Relaxed crystal structures

Nd2O2S (P-3m1), relaxed in HSE06:
{"group": "P-3m1", "cell": {"a": 3.961, "c": 6.823}, "sites": [["Nd", "2d", "1/3", "2/3", 0.2811], ["O", "2d", "1/3", "2/3", 0.629], ["S", "1a", 0, 0, 0]]}

La2O2S (P-3m1), relaxed in HSE06:
{"group": "P-3m1", "cell": {"a": 4.045, "c": 6.945}, "sites": [["La", "2d", "1/3", "2/3", 0.281], ["O", "2d", "1/3", "2/3", 0.6278], ["S", "1a", 0, 0, 0]]}

Cd2OS (I-42d), relaxed in HSE06:
{"group": "I-42d", "cell": {"a": 5.489, "c": 10.788}, "sites": [["Cd", "8d", 0.1987, 0.25, 0.125], ["O", "4a", 0, 0, 0], ["S", "4b", 0, 0, 0.5]]}

Cd2OS (Pna21), relaxed in HSE06:
{"group": "Pna2_1", "cell": {"a": 6.731, "b": 7.731, "c": 6.247}, "sites": [["Cd", "4a", 0.0537, 0.1043, 0.35], ["Cd", "4a", 0.3895, 0.1471, 0.907], ["O", "4a", 0.0736, 0.1281, -0.0009], ["S", "4a", 0.4033, 0.1199, 0.4988]]}
